Relaxed structures: Fe2MnGeN

Films of Fe2MnGeN with (100) faces were cut to different thicknesses. Each has the bulk's composition, and bare surfaces. Indices refer to the conventional cell of the ordered crystal (I4/mcm). The in-plane lattice was held at the bulk's, and all atoms relaxed.

Fe2MnGeN (I4/mcm), spin-polarized, not the ground state, relaxed in PBEsol:
{"group": "I4/mcm", "cell": {"a": 5.144, "c": 7.583}, "sites": [["Fe", "8h", 0.1941, 0.3059, 0.5], ["Ge", "4b", 0, 0.5, 0.25], ["Mn", "4a", 0, 0, 0.25], ["N", "4c", 0, 0, 0]]}

Fe2MnGeN (I4/mcm), spin-polarized, not the ground state, relaxed in r2SCAN (doubtful):
{"group": "I4/mcm", "cell": {"a": 5.339, "c": 8.236}, "sites": [["Fe", "8h", 0.1925, 0.3075, 0.5], ["Ge", "4b", 0, 0.5, 0.25], ["Mn", "4a", 0, 0, 0.25], ["N", "4c", 0, 0, 0]]}

The (100) surface of Fe2MnGeN (I4/mcm), 5.1 Å film, spin-polarized, not the ground state, relaxed in PBEsol:
20
Lattice="5.1442 0 0 0 7.5826 0 0 0 17.5673" pbc="T T F"
Fe 3.947 0 6.729
Fe 1.198 3.791 6.729
Ge 0 1.896 7.008
Ge 0 5.687 7.008
N 2.441 0 7.631
N 2.703 3.791 7.631
Mn 2.572 1.896 7.881
Mn 2.572 5.687 7.881
Fe 0.767 0 8.267
Fe 4.377 3.791 8.267
Fe 3.339 0 9.301
Fe 1.805 3.791 9.301
Mn 0 1.896 9.686
Mn 0 5.687 9.686
N 5.014 0 9.936
N 0.131 3.791 9.936
Ge 2.572 1.896 10.56
Ge 2.572 5.687 10.56
Fe 1.374 0 10.838
Fe 3.77 3.791 10.838

The (100) surface of Fe2MnGeN (I4/mcm), 5.1 Å film, spin-polarized, not the ground state, relaxed in r2SCAN (doubtful):
20
Lattice="5.3353 0 0 0 8.2388 0 0 0 17.5673" pbc="T T F"
Fe 4.211 0 6.868
Fe 1.124 4.119 6.868
Ge 0 2.06 7.07
Ge 0 6.179 7.07
N 2.512 0 7.538
N 2.823 4.119 7.538
Mn 2.668 2.06 7.767
Mn 2.668 6.179 7.767
Fe 0.87 0 8.328
Fe 4.465 4.119 8.328
Fe 3.538 0 9.239
Fe 1.798 4.119 9.239
Mn 0 2.06 9.801
Mn 0 6.179 9.801
N 5.18 0 10.029
N 0.155 4.119 10.029
Ge 2.668 2.06 10.498
Ge 2.668 6.179 10.498
Fe 1.544 0 10.699
Fe 3.792 4.119 10.699

The (100) surface of Fe2MnGeN (I4/mcm), 7.7 Å film, spin-polarized, not the ground state, relaxed in PBEsol (doubtful):
30
Lattice="5.1442 0 0 0 7.5826 0 0 0 20.1387" pbc="T T F"
Fe 4.081 0 6.616
Fe 1.063 3.791 6.616
Ge 0 1.896 7.301
Ge 0 5.687 7.301
N 2.529 0 7.456
N 2.615 3.791 7.456
Mn 2.572 1.896 7.618
Mn 2.572 5.687 7.618
Fe 0.954 0 8.441
Fe 4.19 3.791 8.441
Fe 3.538 0 9.095
Fe 1.606 3.791 9.095
N 0 0 10.069
Mn 0 1.896 10.069
Ge 2.572 1.896 10.069
N 0 3.791 10.069
Mn 0 5.687 10.069
Ge 2.572 5.687 10.069
Fe 1.606 0 11.044
Fe 3.538 3.791 11.044
Fe 4.19 0 11.698
Fe 0.954 3.791 11.698
Mn 2.572 1.896 12.521
Mn 2.572 5.687 12.521
N 2.615 0 12.683
N 2.529 3.791 12.683
Ge 0 1.896 12.838
Ge 0 5.687 12.838
Fe 1.063 0 13.523
Fe 4.081 3.791 13.523

The (100) surface of Fe2MnGeN (I4/mcm), 7.7 Å film, spin-polarized, not the ground state, relaxed in r2SCAN (doubtful):
30
Lattice="5.3353 0 0 0 8.2388 0 0 0 20.1387" pbc="T T F"
Fe 4.292 0 6.824
Fe 1.044 4.119 6.824
Ge 0 2.06 7.04
Ge 0 6.179 7.04
N 2.535 0 7.396
N 2.801 4.119 7.396
Mn 2.668 2.06 7.474
Mn 2.668 6.179 7.474
Fe 0.953 0 8.38
Fe 4.382 4.119 8.38
Fe 3.664 0 9.094
Fe 1.671 4.119 9.094
N 0 0 10.069
Mn 0 2.06 10.069
Ge 2.668 2.06 10.069
N 0 4.119 10.069
Mn 0 6.179 10.069
Ge 2.668 6.179 10.069
Fe 1.671 0 11.044
Fe 3.664 4.119 11.044
Fe 4.382 0 11.759
Fe 0.953 4.119 11.759
N 2.801 0 12.743
Mn 2.668 2.06 12.665
N 2.535 4.119 12.743
Mn 2.668 6.179 12.665
Ge 0 2.06 13.098
Ge 0 6.179 13.098
Fe 1.044 0 13.314
Fe 4.292 4.119 13.314
